Relaxed structures: P63/mmc Mg(0001) on Pmn21 Cu2ZnSiS4(010)

16 cells of Mg(0001) on 3 of Cu2ZnSiS4(010), with [11-20] along [001]; the film is strained by +0.4% and −2.9% in the plane and +0.7% along its normal. The learned potential PET-MAD placed the film on the substrate, for up to three pairs of terminations. DFT then relaxed up to 6 Å on each side of the interface, with the rest of the substrate held and the rest of the film rigid, and the same atoms of each slab alone.

The interface (Cu36Mg80S72Si18Zn18), relaxed in r2SCAN+rVV10:
224
Lattice="6.0986 0 0 0 21.849 0 0 0 43.2" pbc="T T F"
S 0.712 1.728 6.602
S 0.714 5.562 6.601
S 0.712 9.011 6.602
S 0.714 12.845 6.601
S 0.712 16.294 6.602
S 0.714 20.128 6.601
Cu 2.787 1.819 7.292
Cu 2.786 5.462 7.295
Cu 2.787 9.102 7.292
Cu 2.786 12.744 7.295
Cu 2.787 16.384 7.292
Cu 2.786 20.027 7.295
S 4.014 0 7.621
S 4.014 7.283 7.621
S 4.014 14.566 7.621
Si 0.075 0.003 7.686
Si 0.075 7.286 7.686
Si 0.075 14.569 7.686
Zn 0.134 3.647 7.824
Zn 0.134 10.93 7.824
Zn 0.134 18.213 7.824
S 3.852 3.641 7.963
S 3.852 10.924 7.963
S 3.852 18.207 7.963
S 0.755 0.004 9.736
S 0.755 7.287 9.736
S 0.755 14.57 9.736
Zn 3.095 0.002 9.781
Zn 3.095 7.285 9.781
Zn 3.095 14.568 9.781
S 0.959 3.643 10.005
Si 3.098 3.643 9.963
S 0.959 10.926 10.005
Si 3.098 10.926 9.963
S 0.959 18.209 10.005
Si 3.098 18.209 9.963
Cu 6.093 1.79 10.92
Cu 6.092 5.499 10.918
Cu 6.093 9.073 10.92
Cu 6.092 12.782 10.918
Cu 6.093 16.356 10.92
Cu 6.092 20.065 10.918
S 3.828 1.901 10.983
S 3.828 5.387 10.981
S 3.828 9.184 10.983
S 3.828 12.67 10.981
S 3.828 16.468 10.983
S 3.828 19.953 10.981
S 0.771 1.729 13.081
Cu 3.031 1.84 13.124
Cu 3.031 5.443 13.124
S 0.771 5.554 13.081
S 0.771 9.012 13.081
Cu 3.031 9.123 13.124
Cu 3.031 12.726 13.124
S 0.771 12.837 13.081
S 0.771 16.295 13.081
Cu 3.031 16.406 13.124
Cu 3.031 20.009 13.124
S 0.771 20.12 13.081
Si 0.045 0 14.127
S 4.003 0 14.063
Si 0.045 7.283 14.127
S 4.003 7.283 14.063
Si 0.045 14.566 14.127
S 4.003 14.566 14.063
Zn 0.037 3.641 14.246
Zn 0.037 10.924 14.246
Zn 0.037 18.207 14.246
S 3.802 3.641 14.294
S 3.802 10.924 14.294
S 3.802 18.207 14.294
S 0.752 0 16.141
S 0.752 7.283 16.141
S 0.752 14.566 16.141
Zn 3.087 0 16.189
Zn 3.087 7.283 16.189
Zn 3.087 14.566 16.189
Si 3.094 3.641 16.308
Si 3.094 10.924 16.308
Si 3.094 18.207 16.308
S 0.954 3.641 16.372
S 0.954 10.924 16.372
S 0.954 18.207 16.372
Cu 6.08 1.802 17.311
Cu 6.08 5.481 17.311
Cu 6.08 9.085 17.311
Cu 6.08 12.764 17.311
Cu 6.08 16.368 17.311
Cu 6.08 20.047 17.311
S 3.82 1.912 17.354
S 3.82 5.37 17.354
S 3.82 9.195 17.354
S 3.82 12.653 17.354
S 3.82 16.478 17.354
S 3.82 19.936 17.354
S 0.759 1.735 19.465
Cu 3.009 1.839 19.486
Cu 3.011 5.442 19.488
S 0.76 5.547 19.467
S 0.754 8.998 19.485
Cu 3.008 9.103 19.491
S 0.755 12.849 19.481
Cu 3.012 12.784 19.492
S 0.755 16.284 19.481
Cu 3.011 16.348 19.492
Cu 3.006 20.024 19.489
S 0.752 20.127 19.484
S 3.993 0.009 20.401
S 3.995 7.271 20.408
Si 0.036 0.016 20.537
Si 0.039 7.264 20.546
S 3.997 14.566 20.511
Zn 0.037 3.641 20.641
S 3.799 3.639 20.625
Zn 0.027 10.926 20.633
S 3.787 10.939 20.582
Si 0.049 14.566 20.572
Zn 0.026 18.202 20.64
S 3.786 18.192 20.584
Zn 3.03 0.058 22.486
Zn 3.034 7.221 22.495
S 0.71 0.07 22.578
Si 3.101 3.639 22.633
S 0.713 7.212 22.588
Si 3.08 10.914 22.583
S 0.747 14.567 22.616
Zn 3.089 14.568 22.642
Si 3.081 18.216 22.586
S 0.957 3.642 22.765
S 0.938 10.934 22.764
S 0.937 18.186 22.772
S 3.816 9.156 23.556
S 3.811 19.978 23.557
S 3.84 1.923 23.702
S 3.847 5.35 23.704
S 3.842 12.576 23.728
S 3.844 16.558 23.735
Cu 6.075 20.054 23.732
Cu 6.08 9.075 23.761
Cu 0.128 12.769 24.035
Cu 0.113 1.902 24.094
Cu 0.122 5.371 24.12
Cu 0.132 16.357 24.065
Mg 2.048 0.94 25.968
Mg 2.053 6.304 25.999
Mg 2.045 11.913 25.95
Mg 2.045 17.179 25.988
Mg 3.651 9.077 26.108
Mg 0.546 14.537 26.086
Mg 3.644 20.001 26.111
Mg 0.6 3.617 26.187
Mg 3.689 3.616 26.201
Mg 5.204 0.847 26.276
Mg 5.19 6.414 26.303
Mg 5.176 11.829 26.253
Mg 5.15 17.274 26.289
Mg 0.614 19.993 26.348
Mg 0.62 9.121 26.368
Mg 3.623 14.545 26.411
Mg 3.576 10.842 28.676
Mg 3.598 21.759 28.714
Mg 2.102 2.642 28.758
Mg 5.153 2.664 28.827
Mg 3.609 5.378 28.764
Mg 2.099 8.078 28.788
Mg 2.063 13.558 28.802
Mg 0.575 16.293 28.838
Mg 3.608 16.319 28.827
Mg 2.105 18.995 28.773
Mg 5.156 19.046 28.84
Mg 0.576 5.382 28.858
Mg 5.149 8.132 28.861
Mg 0.556 10.856 28.874
Mg 5.138 13.582 28.858
Mg 0.578 21.768 28.867
Mg 2.091 0.888 31.433
Mg 5.14 0.888 31.433
Mg 0.566 3.619 31.433
Mg 3.616 3.619 31.433
Mg 2.091 6.35 31.433
Mg 5.14 6.35 31.433
Mg 0.566 9.081 31.433
Mg 3.616 9.081 31.433
Mg 2.091 11.812 31.433
Mg 5.14 11.812 31.433
Mg 0.566 14.543 31.433
Mg 3.616 14.543 31.433
Mg 2.091 17.275 31.433
Mg 5.14 17.275 31.433
Mg 0.566 20.006 31.433
Mg 3.616 20.006 31.433
Mg 2.091 2.663 34.043
Mg 5.14 2.663 34.043
Mg 0.566 5.395 34.043
Mg 3.615 5.395 34.043
Mg 2.091 8.126 34.043
Mg 5.14 8.126 34.043
Mg 0.566 10.857 34.043
Mg 3.615 10.857 34.043
Mg 2.091 13.588 34.043
Mg 5.14 13.588 34.043
Mg 0.566 16.319 34.043
Mg 3.615 16.319 34.043
Mg 2.091 19.05 34.043
Mg 5.14 19.05 34.043
Mg 0.566 21.781 34.043
Mg 3.615 21.781 34.043
Mg 2.09 0.888 36.675
Mg 5.14 0.888 36.675
Mg 0.566 3.619 36.675
Mg 3.615 3.619 36.675
Mg 2.09 6.35 36.675
Mg 5.14 6.35 36.675
Mg 0.566 9.081 36.675
Mg 3.615 9.081 36.675
Mg 2.09 11.812 36.675
Mg 5.14 11.812 36.675
Mg 0.566 14.543 36.675
Mg 3.615 14.543 36.675
Mg 2.09 17.274 36.675
Mg 5.14 17.274 36.675
Mg 0.566 20.006 36.675
Mg 3.615 20.006 36.675

The strained slab of P63/mmc Mg(0001) alone (Mg80), relaxed in r2SCAN+rVV10:
80
Lattice="6.0986 0 0 0 21.849 0 0 0 24" pbc="T T F"
Mg 2.095 0.878 6.766
Mg 5.146 0.878 6.764
Mg 0.572 3.61 6.763
Mg 3.62 3.609 6.768
Mg 2.097 6.341 6.763
Mg 5.146 6.342 6.761
Mg 0.57 9.074 6.764
Mg 3.622 9.072 6.761
Mg 2.096 11.803 6.76
Mg 5.146 11.805 6.766
Mg 0.572 14.535 6.766
Mg 3.622 14.534 6.763
Mg 2.098 17.266 6.761
Mg 5.146 17.265 6.761
Mg 0.57 19.996 6.763
Mg 3.62 19.997 6.76
Mg 2.099 2.646 9.394
Mg 5.148 2.648 9.398
Mg 0.576 5.378 9.393
Mg 3.625 5.379 9.395
Mg 2.099 8.109 9.395
Mg 5.149 8.108 9.394
Mg 0.574 10.841 9.396
Mg 3.624 10.839 9.393
Mg 2.098 13.57 9.395
Mg 5.146 13.571 9.397
Mg 0.572 16.304 9.393
Mg 3.621 16.301 9.394
Mg 2.097 19.033 9.394
Mg 5.144 19.033 9.395
Mg 0.573 21.764 9.395
Mg 3.622 21.765 9.392
Mg 2.101 0.88 11.998
Mg 5.15 0.88 11.998
Mg 0.576 3.611 11.998
Mg 3.625 3.611 11.998
Mg 2.101 6.343 11.998
Mg 5.15 6.343 11.998
Mg 0.576 9.074 11.998
Mg 3.625 9.074 11.998
Mg 2.101 11.805 11.998
Mg 5.15 11.805 11.998
Mg 0.576 14.536 11.998
Mg 3.625 14.536 11.998
Mg 2.101 17.267 11.998
Mg 5.15 17.267 11.998
Mg 0.576 19.998 11.998
Mg 3.625 19.998 11.998
Mg 2.1 2.656 14.608
Mg 5.15 2.656 14.608
Mg 0.576 5.387 14.608
Mg 3.625 5.387 14.608
Mg 2.1 8.118 14.608
Mg 5.15 8.118 14.608
Mg 0.576 10.849 14.608
Mg 3.625 10.849 14.608
Mg 2.1 13.58 14.608
Mg 5.15 13.58 14.608
Mg 0.576 16.311 14.608
Mg 3.625 16.311 14.608
Mg 2.1 19.043 14.608
Mg 5.15 19.043 14.608
Mg 0.576 21.774 14.608
Mg 3.625 21.774 14.608
Mg 2.1 0.88 17.24
Mg 5.149 0.88 17.24
Mg 0.575 3.611 17.24
Mg 3.625 3.611 17.24
Mg 2.1 6.342 17.24
Mg 5.149 6.342 17.24
Mg 0.575 9.073 17.24
Mg 3.625 9.073 17.24
Mg 2.1 11.805 17.24
Mg 5.149 11.805 17.24
Mg 0.575 14.536 17.24
Mg 3.625 14.536 17.24
Mg 2.1 17.267 17.24
Mg 5.149 17.267 17.24
Mg 0.575 19.998 17.24
Mg 3.625 19.998 17.24
